Relaxed structures from a DFT study of an adlayer of NH2 on Al/Ni-terminated NiAl(110)

They can include metastable forms and reference structures, such as a clean host or a free molecule. Learned potentials proposed many of the starting structures, and made any amorphous part.

A slab (Al32H2NNi32), relaxed in rev-vdW-DF2 with the first 32 atoms held:
67
Lattice="9.9787 0 0 -3.3262 9.408 0 0 0 22.5" pbc="T T F"
Ni 0 0 6
Al 2.495 0 6
Ni 4.989 0 6
Al 7.484 0 6
Al -0.832 2.352 6
Ni 1.663 2.352 6
Al 4.158 2.352 6
Ni 6.652 2.352 6
Ni -1.663 4.704 6
Al 0.832 4.704 6
Ni 3.326 4.704 6
Al 5.821 4.704 6
Al -2.495 7.056 6
Ni 0 7.056 6
Al 2.495 7.056 6
Ni 4.989 7.056 6
Al 0.832 1.176 8.037
Ni 3.326 1.176 8.037
Al 5.821 1.176 8.037
Ni 8.316 1.176 8.037
Ni 0 3.528 8.037
Al 2.495 3.528 8.037
Ni 4.989 3.528 8.037
Al 7.484 3.528 8.037
Al -0.832 5.88 8.037
Ni 1.663 5.88 8.037
Al 4.158 5.88 8.037
Ni 6.653 5.88 8.037
Ni -1.663 8.232 8.037
Al 0.832 8.232 8.037
Ni 3.326 8.232 8.037
Al 5.821 8.232 8.037
Ni 4.997 0.002 10.015
Al 7.503 0.029 10.012
Ni 1.643 2.324 10.003
Al 4.149 2.343 10.037
Ni 6.644 2.359 10.031
Al 9.142 2.352 10.046
Ni -1.66 4.7 10.025
Al -2.486 7.054 10.048
Ni -3.32 9.399 10.024
Al -0.827 9.389 10.048
Al 0.847 4.703 10.091
Ni 3.354 4.723 10.084
Al 5.832 4.71 10.056
Ni 0.029 7.029 10.073
Al 2.498 7.04 10.098
Ni 4.972 7.058 10.076
Ni 4.972 3.515 11.946
Ni 3.379 8.375 11.904
Ni 3.314 1.155 11.97
Ni 8.316 1.19 11.977
Ni -0.028 3.477 11.98
Ni 6.683 5.893 11.98
Ni -1.662 8.22 11.982
Al 2.466 3.455 12.055
Ni 1.623 5.898 12.109
Al 0.832 8.265 12.122
Al 0.825 1.155 12.167
Al 5.806 1.204 12.168
Al 7.468 3.533 12.168
Al -0.834 5.857 12.164
Al 5.835 8.244 12.167
Al 4.236 5.869 12.262
N 2.943 5.945 13.674
H 2.864 6.812 14.214
H 2.88 5.165 14.335

A slab (Al32H2NNi32), relaxed in rev-vdW-DF2 with the first 32 atoms held:
67
Lattice="9.9787 0 0 -3.3262 9.408 0 0 0 22.5" pbc="T T F"
Ni 0 0 6
Al 2.495 0 6
Ni 4.989 0 6
Al 7.484 0 6
Al -0.832 2.352 6
Ni 1.663 2.352 6
Al 4.158 2.352 6
Ni 6.652 2.352 6
Ni -1.663 4.704 6
Al 0.832 4.704 6
Ni 3.326 4.704 6
Al 5.821 4.704 6
Al -2.495 7.056 6
Ni 0 7.056 6
Al 2.495 7.056 6
Ni 4.989 7.056 6
Al 0.832 1.176 8.037
Ni 3.326 1.176 8.037
Al 5.821 1.176 8.037
Ni 8.316 1.176 8.037
Ni 0 3.528 8.037
Al 2.495 3.528 8.037
Ni 4.989 3.528 8.037
Al 7.484 3.528 8.037
Al -0.832 5.88 8.037
Ni 1.663 5.88 8.037
Al 4.158 5.88 8.037
Ni 6.653 5.88 8.037
Ni -1.663 8.232 8.037
Al 0.832 8.232 8.037
Ni 3.326 8.232 8.037
Al 5.821 8.232 8.037
Ni 4.999 0.014 10.049
Al -0.83 2.353 10.038
Ni 1.663 2.352 10.018
Al 4.156 2.351 10.038
Ni 3.294 4.727 10.006
Al 5.821 4.706 10.038
Ni 8.306 4.69 10.048
Ni 0 7.056 10.04
Ni 4.989 7.056 10.018
Ni -3.294 9.386 10.006
Al 4.157 9.406 10.038
Ni 6.652 2.352 10.131
Al 0.819 4.705 10.058
Al -2.489 7.045 10.058
Al 2.489 7.067 10.058
Al -0.819 9.407 10.058
Ni 8.417 1.104 11.889
Ni 4.888 3.6 11.889
Ni 3.352 1.193 11.974
Ni -0.026 3.511 11.975
Ni 6.646 5.85 11.975
Ni 1.645 5.893 11.977
Ni -1.645 8.219 11.977
Ni 3.333 8.262 11.975
Al 0.866 1.167 12.152
Al 2.461 3.537 12.152
Al -0.844 5.863 12.173
Al 4.138 5.91 12.152
Al 0.844 8.249 12.173
Al 5.84 8.203 12.152
Al 5.85 1.217 12.323
Al 7.455 3.486 12.323
N 6.652 2.352 13.784
H 7.33 1.873 14.392
H 5.974 2.831 14.392

A slab (Al32H8N4Ni32), relaxed in rev-vdW-DF2 with the first 32 atoms held:
76
Lattice="9.9787 0 0 -3.3262 9.408 0 0 0 22.5" pbc="T T F"
Ni 0 0 6
Al 2.495 0 6
Ni 4.989 0 6
Al 7.484 0 6
Al -0.832 2.352 6
Ni 1.663 2.352 6
Al 4.158 2.352 6
Ni 6.652 2.352 6
Ni -1.663 4.704 6
Al 0.832 4.704 6
Ni 3.326 4.704 6
Al 5.821 4.704 6
Al -2.495 7.056 6
Ni 0 7.056 6
Al 2.495 7.056 6
Ni 4.989 7.056 6
Al 0.832 1.176 8.037
Ni 3.326 1.176 8.037
Al 5.821 1.176 8.037
Ni 8.316 1.176 8.037
Ni 0 3.528 8.037
Al 2.495 3.528 8.037
Ni 4.989 3.528 8.037
Al 7.484 3.528 8.037
Al -0.832 5.88 8.037
Ni 1.663 5.88 8.037
Al 4.158 5.88 8.037
Ni 6.653 5.88 8.037
Ni -1.663 8.232 8.037
Al 0.832 8.232 8.037
Ni 3.326 8.232 8.037
Al 5.821 8.232 8.037
Al -0.807 2.362 9.976
Ni 1.666 2.366 10.007
Al 4.189 2.389 10.016
Al 0.841 4.694 10.012
Ni -3.288 9.399 10.034
Al -0.828 9.401 10.019
Ni 6.679 2.335 10.097
Ni 3.346 4.681 10.072
Al 5.832 4.7 10.11
Ni 8.293 4.701 10.107
Ni -0.018 7.022 10.096
Al 2.514 7.05 10.063
Ni 5.009 7.039 10.103
Al -2.48 7.062 10.082
Ni 1.633 9.395 10.089
Al 4.14 9.374 10.054
Ni 8.4 1.224 11.844
Ni 3.324 1.277 11.844
Ni -0.007 3.52 11.923
Ni 1.63 5.82 11.943
Ni -1.675 8.418 12.021
Al 5.768 1.144 12.109
Al 0.822 1.26 12.13
Ni 4.915 3.524 12.08
Al 4.105 5.885 12.149
Ni 6.588 6.019 12.052
Al 0.844 8.148 12.106
Ni 3.343 8.188 12.092
Al 5.825 8.311 12.099
Al 7.511 3.437 12.184
Al 2.454 3.528 12.191
Al -0.809 5.791 12.187
N 6.238 3.445 13.644
N -2.093 5.943 13.623
N -0.326 8.412 13.601
N 6.227 0.104 13.654
H -0.365 9.313 14.087
H 7.099 0.277 14.162
H 6.044 4.279 14.202
H -2.204 6.809 14.155
H 6.157 2.626 14.255
H 7.847 5.156 14.279
H -0.372 7.663 14.302
H 2.193 9.186 14.321

A slab (Al32H8N4Ni32), relaxed in rev-vdW-DF2 with the first 32 atoms held:
76
Lattice="9.9787 0 0 -3.3262 9.408 0 0 0 22.5" pbc="T T F"
Ni 0 0 6
Al 2.495 0 6
Ni 4.989 0 6
Al 7.484 0 6
Al -0.832 2.352 6
Ni 1.663 2.352 6
Al 4.158 2.352 6
Ni 6.652 2.352 6
Ni -1.663 4.704 6
Al 0.832 4.704 6
Ni 3.326 4.704 6
Al 5.821 4.704 6
Al -2.495 7.056 6
Ni 0 7.056 6
Al 2.495 7.056 6
Ni 4.989 7.056 6
Al 0.832 1.176 8.037
Ni 3.326 1.176 8.037
Al 5.821 1.176 8.037
Ni 8.316 1.176 8.037
Ni 0 3.528 8.037
Al 2.495 3.528 8.037
Ni 4.989 3.528 8.037
Al 7.484 3.528 8.037
Al -0.832 5.88 8.037
Ni 1.663 5.88 8.037
Al 4.158 5.88 8.037
Ni 6.653 5.88 8.037
Ni -1.663 8.232 8.037
Al 0.832 8.232 8.037
Ni 3.326 8.232 8.037
Al 5.821 8.232 8.037
Al 2.525 0.01 10.027
Al -0.822 2.347 10.03
Ni 1.655 2.364 10.044
Al 4.184 2.386 9.995
Al 0.819 4.712 9.979
Ni 3.296 4.68 10.004
Ni 8.259 4.699 10.019
Ni -0.008 7.056 10.042
Al 2.487 7.065 10.05
Ni 5.007 0.034 10.137
Al 7.498 0.005 10.11
Ni 6.679 2.304 10.117
Al 5.806 4.71 10.072
Al 7.454 7.049 10.086
Ni 4.95 7.069 10.104
Ni -3.267 9.403 10.159
Ni 3.388 1.308 11.878
Ni 0.029 3.618 11.888
Ni 1.589 5.824 11.927
Ni 8.41 1.302 12.023
Ni 4.947 3.514 11.983
Al -0.874 5.824 12.034
Ni -1.586 8.301 11.958
Al 7.45 3.554 12.143
Al 4.052 5.811 12.08
Ni 6.614 5.819 12.099
Al 0.848 8.173 12.117
Ni 3.32 8.159 12.055
Al 5.801 8.207 12.118
Al 0.928 1.222 12.212
Al 2.479 3.545 12.193
Al 5.813 1.227 12.295
N -0.338 8.283 13.633
N -0.347 1.194 13.67
N 6.248 7.192 13.673
N 2.956 9.377 13.681
H 7.129 0.17 14.221
H 7.117 7.354 14.189
H -0.431 9.148 14.175
H 9.607 0.371 14.284
H -0.435 2.032 14.253
H 5.529 6.874 14.329
H -0.339 7.486 14.282
H 2.24 9.042 14.334

A slab (Al32H8N4Ni32), relaxed in rev-vdW-DF2 with the first 32 atoms held:
76
Lattice="9.9787 0 0 -3.3262 9.408 0 0 0 22.5" pbc="T T F"
Ni 0 0 6
Al 2.495 0 6
Ni 4.989 0 6
Al 7.484 0 6
Al -0.832 2.352 6
Ni 1.663 2.352 6
Al 4.158 2.352 6
Ni 6.652 2.352 6
Ni -1.663 4.704 6
Al 0.832 4.704 6
Ni 3.326 4.704 6
Al 5.821 4.704 6
Al -2.495 7.056 6
Ni 0 7.056 6
Al 2.495 7.056 6
Ni 4.989 7.056 6
Al 0.832 1.176 8.037
Ni 3.326 1.176 8.037
Al 5.821 1.176 8.037
Ni 8.316 1.176 8.037
Ni 0 3.528 8.037
Al 2.495 3.528 8.037
Ni 4.989 3.528 8.037
Al 7.484 3.528 8.037
Al -0.832 5.88 8.037
Ni 1.663 5.88 8.037
Al 4.158 5.88 8.037
Ni 6.653 5.88 8.037
Ni -1.663 8.232 8.037
Al 0.832 8.232 8.037
Ni 3.326 8.232 8.037
Al 5.821 8.232 8.037
Al -0.802 2.38 10.029
Ni 1.651 2.366 10.04
Al 4.175 2.389 10.029
Ni 3.343 4.697 10.04
Al -2.478 7.093 10.029
Al 2.524 7.084 10.029
Ni 4.977 7.07 10.04
Ni -3.309 9.401 10.04
Ni 4.949 0.004 10.097
Ni 6.67 2.316 10.097
Al 0.814 4.681 10.055
Al 5.805 4.679 10.055
Ni 8.275 4.708 10.097
Ni 0.018 7.019 10.097
Al -0.847 9.383 10.055
Al 4.14 9.385 10.055
Ni 8.39 1.191 11.864
Ni 3.316 1.25 11.864
Ni 1.737 5.896 11.865
Ni 6.642 5.954 11.864
Al 0.828 1.202 12.138
Al 5.752 1.164 12.135
Ni 0.033 3.509 12.093
Al 2.521 3.533 12.138
Al 7.496 3.459 12.136
Ni 4.961 3.553 12.093
Al -0.901 5.868 12.135
Al 4.154 5.906 12.138
Al 0.843 8.163 12.136
Ni 3.359 8.213 12.093
Al 5.847 8.237 12.138
Ni -1.692 8.257 12.093
N 6.26 0.118 13.659
N 6.34 3.587 13.66
N -0.393 4.822 13.659
N -0.312 8.292 13.659
H 7.13 0.307 14.164
H 6.227 4.47 14.166
H 0.478 5.011 14.164
H -0.425 9.175 14.165
H 6.253 2.815 14.329
H -1.091 4.483 14.33
H -0.4 7.521 14.33
H 2.236 9.187 14.33

A slab (Al32H8N4Ni32), relaxed in rev-vdW-DF2 with the first 32 atoms held:
76
Lattice="9.9787 0 0 -3.3262 9.408 0 0 0 22.5" pbc="T T F"
Ni 0 0 6
Al 2.495 0 6
Ni 4.989 0 6
Al 7.484 0 6
Al -0.832 2.352 6
Ni 1.663 2.352 6
Al 4.158 2.352 6
Ni 6.652 2.352 6
Ni -1.663 4.704 6
Al 0.832 4.704 6
Ni 3.326 4.704 6
Al 5.821 4.704 6
Al -2.495 7.056 6
Ni 0 7.056 6
Al 2.495 7.056 6
Ni 4.989 7.056 6
Al 0.832 1.176 8.037
Ni 3.326 1.176 8.037
Al 5.821 1.176 8.037
Ni 8.316 1.176 8.037
Ni 0 3.528 8.037
Al 2.495 3.528 8.037
Ni 4.989 3.528 8.037
Al 7.484 3.528 8.037
Al -0.832 5.88 8.037
Ni 1.663 5.88 8.037
Al 4.158 5.88 8.037
Ni 6.653 5.88 8.037
Ni -1.663 8.232 8.037
Al 0.832 8.232 8.037
Ni 3.326 8.232 8.037
Al 5.821 8.232 8.037
Al 2.493 0.004 10.014
Ni 5.016 0.03 10.036
Al 4.128 2.349 9.982
Ni 3.328 4.744 10.019
Al 2.476 7.041 10.035
Ni 5.015 7.037 10.04
Al 4.155 9.394 10.031
Ni 9.966 0.031 10.116
Ni 1.632 2.323 10.072
Ni 6.616 2.341 10.118
Al 9.122 2.32 10.062
Ni -1.594 4.692 10.144
Al 0.847 4.714 10.086
Al 5.861 4.722 10.059
Al 7.478 7.048 10.071
Ni -0.006 7.069 10.059
Ni 3.297 1.207 11.934
Ni 4.918 3.477 11.857
Ni 3.309 8.16 11.906
Ni -1.614 8.276 11.945
Ni 8.229 1.049 12.015
Ni -0.009 3.436 11.966
Al 2.546 3.553 12.035
Al 7.499 3.53 12.111
Ni 1.727 5.906 12.096
Al 4.164 5.879 12.13
Ni 6.646 5.897 12.102
Al -0.818 5.965 12.144
Al 5.854 8.185 12.139
Al 0.852 8.323 12.081
Al 0.86 1.107 12.288
Al 5.715 1.195 12.27
N 7.045 1.145 13.677
N 0.373 2.364 13.679
N 7.088 4.556 13.674
N 0.339 5.802 13.656
H 7.119 0.295 14.243
H -0.456 2.159 14.246
H 6.22 4.406 14.195
H 0.432 4.913 14.155
H 7.093 1.955 14.307
H 1.138 2.621 14.313
H 7.81 4.885 14.324
H 0.411 6.571 14.329

A slab (Al32H12N6Ni32), relaxed in rev-vdW-DF2 with the first 32 atoms held:
82
Lattice="9.9787 0 0 -3.3262 9.408 0 0 0 22.5" pbc="T T F"
Ni 0 0 6
Al 2.495 0 6
Ni 4.989 0 6
Al 7.484 0 6
Al -0.832 2.352 6
Ni 1.663 2.352 6
Al 4.158 2.352 6
Ni 6.652 2.352 6
Ni -1.663 4.704 6
Al 0.832 4.704 6
Ni 3.326 4.704 6
Al 5.821 4.704 6
Al -2.495 7.056 6
Ni 0 7.056 6
Al 2.495 7.056 6
Ni 4.989 7.056 6
Al 0.832 1.176 8.037
Ni 3.326 1.176 8.037
Al 5.821 1.176 8.037
Ni 8.316 1.176 8.037
Ni 0 3.528 8.037
Al 2.495 3.528 8.037
Ni 4.989 3.528 8.037
Al 7.484 3.528 8.037
Al -0.832 5.88 8.037
Ni 1.663 5.88 8.037
Al 4.158 5.88 8.037
Ni 6.653 5.88 8.037
Ni -1.663 8.232 8.037
Al 0.832 8.232 8.037
Ni 3.326 8.232 8.037
Al 5.821 8.232 8.037
Al 2.515 0.009 10.011
Al -0.81 2.365 10.046
Al 4.189 2.379 10.027
Al 0.813 4.699 10.003
Ni 3.326 4.659 10.007
Al -2.497 7.081 10.038
Al 2.518 7.069 10.004
Ni 6.688 2.289 10.145
Ni 1.635 2.372 10.076
Al 5.805 4.673 10.073
Ni 8.255 4.717 10.117
Ni 0.011 7.045 10.074
Ni 4.974 7.059 10.082
Ni 1.658 9.405 10.106
Al 4.17 9.395 10.079
Ni 0.058 0.01 10.152
Ni 1.698 5.881 11.846
Ni 3.352 1.247 11.879
Ni 6.648 5.926 11.949
Ni 8.406 1.221 11.975
Ni 0.064 3.624 11.993
Ni -1.583 8.325 11.963
Ni 4.955 3.495 12.11
Al 7.474 3.49 12.124
Al 4.081 5.819 12.052
Al -0.873 5.888 12.094
Ni 3.323 8.143 12.051
Al 0.855 8.157 12.134
Al 5.808 8.209 12.107
Al 5.782 1.125 12.164
Al 0.903 1.23 12.241
Al 2.524 3.528 12.159
N -0.44 4.822 13.647
N 6.262 7.13 13.645
N -0.347 8.268 13.649
N 6.285 0.039 13.668
N -0.409 1.182 13.683
N 6.374 3.567 13.691
H 7.154 0.234 14.171
H 6.232 4.441 14.202
H 0.415 4.99 14.186
H 7.112 7.311 14.189
H -0.438 9.138 14.182
H 9.571 0.364 14.305
H -0.51 2.022 14.261
H 6.292 2.782 14.345
H -1.185 4.518 14.287
H 5.505 6.863 14.286
H -0.383 7.475 14.302
H 2.259 9.11 14.338

A slab (Al32H12N6Ni32), relaxed in rev-vdW-DF2 with the first 32 atoms held:
82
Lattice="9.9787 0 0 -3.3262 9.408 0 0 0 22.5" pbc="T T F"
Ni 0 0 6
Al 2.495 0 6
Ni 4.989 0 6
Al 7.484 0 6
Al -0.832 2.352 6
Ni 1.663 2.352 6
Al 4.158 2.352 6
Ni 6.652 2.352 6
Ni -1.663 4.704 6
Al 0.832 4.704 6
Ni 3.326 4.704 6
Al 5.821 4.704 6
Al -2.495 7.056 6
Ni 0 7.056 6
Al 2.495 7.056 6
Ni 4.989 7.056 6
Al 0.832 1.176 8.037
Ni 3.326 1.176 8.037
Al 5.821 1.176 8.037
Ni 8.316 1.176 8.037
Ni 0 3.528 8.037
Al 2.495 3.528 8.037
Ni 4.989 3.528 8.037
Al 7.484 3.528 8.037
Al -0.832 5.88 8.037
Ni 1.663 5.88 8.037
Al 4.158 5.88 8.037
Ni 6.653 5.88 8.037
Ni -1.663 8.232 8.037
Al 0.832 8.232 8.037
Ni 3.326 8.232 8.037
Al 5.821 8.232 8.037
Al 2.522 0.006 10.049
Al 4.15 2.34 10
Ni 6.663 2.295 9.997
Al 9.136 2.32 9.991
Ni -1.659 4.733 10.037
Al 5.845 4.711 9.995
Al 0.853 4.757 10
Ni 1.636 2.361 10.065
Ni 3.333 4.701 10.098
Al -2.465 7.045 10.086
Al 2.52 7.058 10.102
Ni -3.308 9.355 10.122
Ni 1.666 9.381 10.148
Al 4.182 9.386 10.063
Ni 4.998 7.021 10.162
Ni 0.023 7.071 10.205
Ni 5.031 3.535 11.844
Ni -0.025 3.591 11.8
Ni 3.368 1.289 11.983
Ni 8.296 1.297 12.005
Al 7.439 3.504 11.992
Ni 6.598 5.824 12.025
Ni -1.668 8.349 12.003
Al 0.799 1.184 12.085
Al 5.823 1.238 12.119
Al 2.408 3.535 12.104
Ni 1.605 5.874 12.054
Ni 3.309 8.362 12.054
Al -0.838 5.807 12.212
Al 4.165 5.777 12.2
Al 5.843 8.168 12.168
Al 0.864 8.262 12.255
N -0.327 1.349 13.626
N 2.852 2.46 13.646
N 4.602 8.265 13.649
N 2.893 5.793 13.668
N 7.865 5.839 13.668
N -0.446 8.364 13.67
H -0.434 2.243 14.113
H 3.709 2.634 14.18
H 2.704 6.632 14.221
H -2.317 6.685 14.206
H 4.474 9.12 14.195
H -0.498 9.232 14.209
H 9.634 0.588 14.316
H 2.106 2.17 14.291
H 2.799 4.976 14.28
H 7.774 5.032 14.291
H 4.546 7.46 14.283
H -0.501 7.575 14.324

A slab (Al32H12N6Ni32), relaxed in rev-vdW-DF2 with the first 32 atoms held:
82
Lattice="9.9787 0 0 -3.3262 9.408 0 0 0 22.5" pbc="T T F"
Ni 0 0 6
Al 2.495 0 6
Ni 4.989 0 6
Al 7.484 0 6
Al -0.832 2.352 6
Ni 1.663 2.352 6
Al 4.158 2.352 6
Ni 6.652 2.352 6
Ni -1.663 4.704 6
Al 0.832 4.704 6
Ni 3.326 4.704 6
Al 5.821 4.704 6
Al -2.495 7.056 6
Ni 0 7.056 6
Al 2.495 7.056 6
Ni 4.989 7.056 6
Al 0.832 1.176 8.037
Ni 3.326 1.176 8.037
Al 5.821 1.176 8.037
Ni 8.316 1.176 8.037
Ni 0 3.528 8.037
Al 2.495 3.528 8.037
Ni 4.989 3.528 8.037
Al 7.484 3.528 8.037
Al -0.832 5.88 8.037
Ni 1.663 5.88 8.037
Al 4.158 5.88 8.037
Ni 6.653 5.88 8.037
Ni -1.663 8.232 8.037
Al 0.832 8.232 8.037
Ni 3.326 8.232 8.037
Al 5.821 8.232 8.037
Al 0.83 4.68 9.997
Al 5.819 4.68 9.997
Al -2.477 7.076 9.99
Ni 0.003 7.076 10.037
Al 2.513 7.076 9.99
Ni 4.992 7.076 10.037
Al -0.774 2.346 10.066
Al 4.215 2.346 10.065
Ni 3.31 4.643 10.051
Ni 8.3 4.643 10.051
Al -0.817 9.404 10.087
Al 4.173 9.404 10.087
Ni 1.716 2.34 10.173
Ni 6.705 2.34 10.173
Ni 1.665 9.391 10.171
Ni 6.654 9.391 10.171
Ni 1.645 5.938 11.829
Ni 6.634 5.938 11.829
Ni 3.324 1.286 12.009
Ni 8.313 1.286 12.009
Ni 0.024 3.687 12.026
Ni 5.014 3.687 12.026
Al -0.898 5.872 11.99
Al 4.092 5.872 11.99
Ni -1.739 8.18 12.03
Ni 3.25 8.18 12.03
Al 0.857 1.133 12.178
Al 5.846 1.133 12.178
Al 2.547 3.575 12.224
Al 7.536 3.575 12.224
Al 0.802 8.149 12.199
Al 5.791 8.149 12.199
N -0.404 1.215 13.644
N 4.585 1.214 13.645
N 1.288 3.71 13.67
N 6.277 3.711 13.67
N -0.465 8.177 13.669
N 4.524 8.177 13.669
H -0.54 2.063 14.198
H 4.45 2.063 14.198
H 1.232 4.596 14.179
H 6.221 4.597 14.179
H -0.671 9.02 14.211
H 4.319 9.02 14.211
H 4.52 0.403 14.269
H 9.509 0.403 14.269
H 1.244 2.943 14.35
H 6.234 2.943 14.35
H -0.557 7.367 14.288
H 4.431 7.367 14.288

A slab (Al32H12N6Ni32), relaxed in rev-vdW-DF2 with the first 32 atoms held:
82
Lattice="9.9787 0 0 -3.3262 9.408 0 0 0 22.5" pbc="T T F"
Ni 0 0 6
Al 2.495 0 6
Ni 4.989 0 6
Al 7.484 0 6
Al -0.832 2.352 6
Ni 1.663 2.352 6
Al 4.158 2.352 6
Ni 6.652 2.352 6
Ni -1.663 4.704 6
Al 0.832 4.704 6
Ni 3.326 4.704 6
Al 5.821 4.704 6
Al -2.495 7.056 6
Ni 0 7.056 6
Al 2.495 7.056 6
Ni 4.989 7.056 6
Al 0.832 1.176 8.037
Ni 3.326 1.176 8.037
Al 5.821 1.176 8.037
Ni 8.316 1.176 8.037
Ni 0 3.528 8.037
Al 2.495 3.528 8.037
Ni 4.989 3.528 8.037
Al 7.484 3.528 8.037
Al -0.832 5.88 8.037
Ni 1.663 5.88 8.037
Al 4.158 5.88 8.037
Ni 6.653 5.88 8.037
Ni -1.663 8.232 8.037
Al 0.832 8.232 8.037
Ni 3.326 8.232 8.037
Al 5.821 8.232 8.037
Al 7.511 0.031 10.039
Al -0.815 2.348 10.017
Ni 1.647 2.33 10.013
Al 4.195 2.377 10.011
Al 0.848 4.705 10.01
Al -2.493 7.064 10.037
Al -0.809 9.388 10.001
Ni 4.995 0.001 10.083
Ni 3.337 4.671 10.107
Al 5.814 4.694 10.091
Ni 8.247 4.693 10.06
Ni 0.026 7.021 10.072
Al 2.496 7.029 10.07
Ni 4.945 7.069 10.128
Ni -3.264 9.405 10.146
Ni 6.698 2.348 10.183
Ni 3.356 1.209 11.852
Ni 0.035 3.558 11.894
Ni 3.364 8.307 11.95
Ni 8.418 1.259 11.984
Ni 1.61 5.803 12.048
Ni 6.707 5.947 11.996
Ni -1.583 8.283 11.955
Al 5.779 1.165 12.148
Al 2.47 3.431 12.096
Ni 4.942 3.496 12.069
Al -0.829 5.797 12.051
Al 4.12 5.834 12.119
Al 0.844 8.171 12.091
Al 5.815 8.233 12.109
Al 0.914 1.19 12.238
Al 7.524 3.546 12.257
N 6.256 0.034 13.648
N -0.302 8.258 13.643
N -0.382 1.164 13.69
N 6.241 3.562 13.7
N 3.007 5.959 13.669
N 6.224 7.139 13.652
H 7.103 0.231 14.189
H 6.146 4.426 14.241
H 2.886 6.841 14.174
H 7.069 7.306 14.206
H -0.411 9.119 14.188
H 9.568 0.347 14.314
H -0.464 2.008 14.264
H 6.154 2.773 14.349
H 2.932 5.182 14.333
H 5.467 6.845 14.281
H -0.312 7.452 14.281
H 2.182 9.158 14.293

A slab (Al32H16N8Ni32), relaxed in rev-vdW-DF2 with the first 32 atoms held:
88
Lattice="9.9787 0 0 -3.3262 9.408 0 0 0 22.5" pbc="T T F"
Ni 0 0 6
Al 2.495 0 6
Ni 4.989 0 6
Al 7.484 0 6
Al -0.832 2.352 6
Ni 1.663 2.352 6
Al 4.158 2.352 6
Ni 6.652 2.352 6
Ni -1.663 4.704 6
Al 0.832 4.704 6
Ni 3.326 4.704 6
Al 5.821 4.704 6
Al -2.495 7.056 6
Ni 0 7.056 6
Al 2.495 7.056 6
Ni 4.989 7.056 6
Al 0.832 1.176 8.037
Ni 3.326 1.176 8.037
Al 5.821 1.176 8.037
Ni 8.316 1.176 8.037
Ni 0 3.528 8.037
Al 2.495 3.528 8.037
Ni 4.989 3.528 8.037
Al 7.484 3.528 8.037
Al -0.832 5.88 8.037
Ni 1.663 5.88 8.037
Al 4.158 5.88 8.037
Ni 6.653 5.88 8.037
Ni -1.663 8.232 8.037
Al 0.832 8.232 8.037
Ni 3.326 8.232 8.037
Al 5.821 8.232 8.037
Al 2.505 0.005 10.026
Al 7.485 0.011 10.026
Al -0.821 2.357 10.026
Al 4.159 2.364 10.026
Al 0.833 4.715 10.026
Al 5.831 4.709 10.026
Al -2.493 7.067 10.026
Al 2.505 7.061 10.026
Ni 4.954 0.014 10.112
Ni 6.677 2.322 10.112
Ni 1.627 2.365 10.112
Ni 3.351 4.675 10.112
Ni 8.28 4.718 10.112
Ni 0.025 7.027 10.112
Ni 4.954 7.07 10.112
Ni -3.301 9.379 10.112
Ni 3.338 1.232 11.96
Ni 8.364 1.205 11.96
Ni 0.011 3.584 11.96
Ni 5.038 3.557 11.96
Ni 1.712 5.909 11.96
Ni 6.664 5.936 11.96
Ni -1.614 8.261 11.96
Ni 3.338 8.288 11.96
Al 0.819 1.145 12.112
Al 5.796 1.154 12.112
Al 2.469 3.506 12.112
Al 7.472 3.497 12.112
Al 4.145 5.849 12.112
Al -0.857 5.858 12.112
Al 0.819 8.201 12.112
Al 5.796 8.21 12.112
N 6.221 0.067 13.668
N -0.347 1.183 13.668
N 2.894 2.419 13.668
N 6.305 3.535 13.668
N -0.432 4.771 13.668
N 2.979 5.887 13.668
N 6.221 7.123 13.668
N -0.347 8.239 13.667
H 7.072 0.242 14.21
H -0.465 2.044 14.21
H 3.745 2.595 14.21
H 6.187 4.396 14.209
H 0.419 4.946 14.21
H 2.861 6.748 14.21
H 7.072 7.298 14.21
H -0.466 9.1 14.21
H 9.617 0.382 14.31
H 2.144 2.138 14.311
H 6.29 2.734 14.311
H -1.183 4.49 14.311
H 2.964 5.086 14.31
H 5.47 6.841 14.31
H -0.362 7.437 14.31
H 2.144 9.194 14.31
